Relaxed point defects in CdInPSe (R3m)

Each is one defect in a periodic cell, named by the atoms that it adds and removes. Nearby atoms may have rearranged, and its site needn't be the most stable one. Unless it was free, the lattice is the bulk crystal's, which may come from another functional.

Ag in place of one In atom (AgCd12In11P12Se12, charge +2), loosely relaxed in HSE06:
48
Lattice="-8.4226 2.4314 -6.9843 -2.1056 -8.5099 -6.9843 -10.5282 1.2157 6.9843" pbc="T T T"
P -10.479 -6.049 -11.41
In -10.657 -3.586 -10.736
Se -4.137 -7.233 -8.066
Se -6.223 -3.595 -8.082
Se -10.565 -3.548 -8.075
Se -8.33 0.032 -8.069
Se -14.648 -3.588 -7.966
Cd -8.41 -4.856 -7.775
Cd -12.578 -4.881 -6.994
Cd -16.744 -4.823 -6.962
Cd -14.618 -1.147 -6.962
Cd -10.442 -1.141 -6.965
Cd -6.285 -1.201 -6.944
Cd -8.588 2.334 -6.914
P -12.67 -4.708 -4.493
P -14.784 -1.239 -4.452
P -16.871 -4.911 -4.445
P -4.415 -4.872 -4.428
P -6.427 -1.39 -4.428
P -19.004 -1.212 -4.446
P -10.571 -1.191 -4.44
P -12.633 2.379 -4.438
Ag -11 -6.349 -4.281
In -16.887 -2.456 -3.751
In -6.331 1.072 -3.755
In -14.714 -6.083 -3.725
In -4.234 -2.445 -3.671
In -10.483 1.24 -3.679
In -6.461 -6.214 -3.55
In -12.683 -2.341 -3.641
In -14.687 1.13 -3.638
In -8.612 -2.491 -3.549
P -9.028 -5.214 -3.373
Se -10.069 -5.816 -1.402
Se -6.245 1.133 -1.094
Se -10.506 1.225 -1.054
Se -12.599 -2.431 -1.019
Se -8.324 -2.386 -0.981
Se -4.12 -2.38 -1.046
Se -14.721 1.245 -1.017
Cd -14.707 -3.63 0.039
Cd -10.445 -3.582 0.022
Cd -12.63 0.002 0.003
Cd -4.103 0.034 0.022
Cd -8.404 0.054 -0.014
P -8.306 -0.106 2.488
P -12.65 -0.008 2.536
In -10.519 -1.189 3.256

Ag in place of one In atom (AgCd12In11P12Se12, charge +1, atomic moments summing to 0.7 μB), loosely relaxed in HSE06:
48
Lattice="-8.4226 2.4314 -6.9843 -2.1056 -8.5099 -6.9843 -10.5282 1.2157 6.9843" pbc="T T T"
P -10.505 -6.079 -11.427
In -10.562 -3.646 -10.675
Se -4.177 -7.295 -8.03
Se -14.729 -3.674 -8.02
Se -6.336 -3.673 -8.029
Se -10.521 -3.637 -8.034
Se -8.393 0.012 -8.029
Cd -16.874 -4.876 -6.999
Cd -8.447 -4.895 -6.998
Cd -21.012 -4.848 -6.991
Cd -14.749 -1.236 -6.994
Cd -10.511 -1.208 -6.984
Cd -12.61 -4.861 -6.945
P -4.255 -4.866 -4.452
P -6.329 -1.281 -4.453
P -14.773 -1.248 -4.453
P -16.825 -4.905 -4.448
P -8.515 -4.941 -4.449
P -12.533 -4.816 -4.4
P -18.963 -1.193 -4.443
P -10.539 -1.217 -4.445
P -12.622 2.396 -4.445
In -14.679 -6.073 -3.684
Ag -10.592 -6.128 -3.743
In -6.376 -6.131 -3.674
In -16.884 -2.468 -3.699
In -8.485 -2.49 -3.676
In -12.672 -2.414 -3.692
In -4.204 -2.443 -3.677
In -14.727 1.154 -3.694
In -10.512 1.205 -3.681
In -6.323 1.16 -3.696
Se -10.508 -6.075 -1.106
Se -6.293 1.192 -1.055
Se -12.628 -2.423 -1.044
Se -8.428 -2.437 -1.038
Se -4.2 -2.439 -1.044
Se -14.718 1.197 -1.045
Se -10.483 1.225 -1.031
Cd -10.544 -3.683 -0.008
Cd -14.736 -3.646 -0.012
Cd -16.83 -0.019 -0.013
Cd -12.605 0.003 -0.002
Cd -8.393 -0.01 0.035
Cd -4.185 -0.011 0.001
P -12.599 0.006 2.54
P -8.312 0.046 2.578
In -10.478 -1.179 3.302

Ag in place of one In atom (AgCd12In11P12Se12, atomic moments summing to 1.2 μB), loosely relaxed in HSE06:
48
Lattice="-8.4226 2.4314 -6.9843 -2.1056 -8.5099 -6.9843 -10.5282 1.2157 6.9843" pbc="T T T"
P -10.514 -6.073 -11.425
In -10.546 -3.638 -10.675
Se -4.199 -7.293 -8.033
Se -14.737 -3.668 -8.023
Se -6.333 -3.661 -8.029
Se -10.525 -3.64 -8.029
Se -8.411 0.005 -8.033
Cd -16.886 -4.864 -7.002
Cd -8.441 -4.88 -6.971
Cd -10.524 -1.207 -6.975
Cd -12.623 -4.855 -6.934
P -16.841 -4.885 -4.451
P -14.762 -1.231 -4.45
P -8.48 -4.903 -4.427
P -4.237 -4.858 -4.445
P -12.561 -4.824 -4.395
P -18.961 -1.204 -4.447
P -10.537 -1.21 -4.437
P -6.32 -1.249 -4.444
P -12.625 2.411 -4.437
Ag -10.584 -6.112 -3.755
In -6.353 -6.1 -3.686
In -14.684 -6.046 -3.7
In -8.454 -2.463 -3.684
In -16.867 -2.45 -3.7
In -12.662 -2.419 -3.7
In -4.191 -2.426 -3.687
In -14.741 1.182 -3.702
In -10.516 1.215 -3.683
In -6.318 1.188 -3.693
Se -10.531 -6.079 -1.105
Se -12.632 -2.415 -1.046
Se -8.435 -2.427 -1.039
Se -4.213 -2.438 -1.046
Se -14.722 1.203 -1.047
Se -10.493 1.232 -1.031
Se -6.304 1.206 -1.048
Cd -12.607 -7.282 -0.005
Cd -10.547 -3.685 -0.012
Cd -6.338 -3.664 -0.004
Cd -14.735 -3.645 -0.004
Cd -16.838 -0.004 -0.003
Cd -12.612 0.009 0.014
Cd -8.406 -0.002 0.048
Cd -4.198 -0.01 0.009
P -12.602 0.016 2.553
P -8.348 0.042 2.586
In -10.468 -1.185 3.283

Ag in place of one In atom (AgCd12In11P12Se12, charge -1, atomic moments summing to 0.6 μB), relaxed in HSE06:
48
Lattice="-8.4226 2.4314 -6.9843 -2.1056 -8.5099 -6.9843 -10.5282 1.2157 6.9843" pbc="T T T"
P -10.528 -6.082 -11.417
In -10.539 -3.647 -10.668
Se -4.181 -7.304 -8.024
Se -14.756 -3.656 -8.047
Se -6.318 -3.653 -8.028
Se -10.544 -3.644 -8.033
Se -8.412 0.024 -8.024
Cd -8.443 -4.881 -6.998
Cd -20.973 -4.819 -6.978
Cd -16.896 -4.843 -6.951
Cd -14.764 -1.232 -6.979
Cd -10.515 -1.213 -6.977
Cd -12.671 -4.851 -6.939
P -8.476 -4.902 -4.473
P -16.825 -4.892 -4.412
P -12.554 -4.853 -4.439
P -4.233 -4.864 -4.446
P -18.959 -1.186 -4.409
P -14.753 -1.225 -4.439
P -10.546 -1.222 -4.44
P -6.323 -1.245 -4.446
P -12.639 2.409 -4.44
Ag -10.55 -6.092 -3.747
In -6.366 -6.093 -3.701
In -14.664 -6.045 -3.697
In -12.664 -2.466 -3.71
In -8.456 -2.478 -3.698
In -16.86 -2.446 -3.699
In -4.195 -2.429 -3.692
In -14.779 1.204 -3.71
In -10.53 1.207 -3.682
In -6.32 1.197 -3.686
Se -10.489 -6.058 -1.059
Se -8.436 -2.445 -1.06
Se -6.316 1.192 -1.051
Se -12.613 -2.426 -1.045
Se -4.211 -2.437 -1.047
Se -14.722 1.225 -1.045
Se -10.511 1.224 -1.043
Cd -10.532 -3.706 0.036
Cd -14.721 -3.649 -0.008
Cd -16.834 0.008 -0.008
Cd -12.626 0.001 0.006
Cd -8.428 -0.038 0.043
Cd -4.197 0.001 0.008
P -8.37 0.062 2.545
P -12.608 0.013 2.552
In -10.46 -1.168 3.287

Ag in place of one In atom (AgCd12In11P12Se12, charge -2), relaxed in HSE06:
48
Lattice="-8.4226 2.4314 -6.9843 -2.1056 -8.5099 -6.9843 -10.5282 1.2157 6.9843" pbc="T T T"
P -10.556 -6.096 -11.401
In -10.516 -3.663 -10.651
Se -14.751 -3.657 -8.059
Se -4.204 -7.311 -8.024
Se -10.529 -3.668 -8.013
Se -6.282 -3.633 -8.046
Se -8.43 0.005 -8.025
Cd -20.99 -4.831 -6.962
Cd -16.911 -4.824 -6.966
Cd -14.774 -1.238 -6.982
Cd -10.529 -1.229 -6.966
Cd -12.684 -4.856 -6.914
Cd -8.386 -4.848 -6.932
P -16.854 -4.869 -4.42
P -12.59 -4.91 -4.416
P -8.448 -4.88 -4.438
P -4.18 -4.866 -4.443
P -18.952 -1.229 -4.423
P -14.722 -1.206 -4.444
P -10.53 -1.241 -4.429
P -6.298 -1.195 -4.444
P -12.651 2.438 -4.429
Ag -10.516 -6.074 -3.802
In -14.701 -6.036 -3.714
In -6.345 -6.028 -3.738
In -12.649 -2.509 -3.732
In -8.389 -2.486 -3.74
In -16.824 -2.427 -3.71
In -4.189 -2.425 -3.705
In -14.813 1.24 -3.731
In -10.564 1.191 -3.681
In -6.324 1.227 -3.666
Se -10.53 -6.086 -1.068
Se -12.602 -2.428 -1.055
Se -8.433 -2.442 -1.076
Se -4.217 -2.438 -1.05
Se -14.717 1.234 -1.054
Se -10.518 1.219 -1.04
Se -6.331 1.217 -1.029
Cd -14.705 -3.655 -0.004
Cd -10.523 -3.732 0.014
Cd -16.831 0.025 -0.005
Cd -12.633 -0.005 0.016
Cd -4.217 0.001 0.019
Cd -8.439 -0.052 0.069
P -12.613 0.008 2.559
P -8.441 0.056 2.567
In -10.47 -1.213 3.269
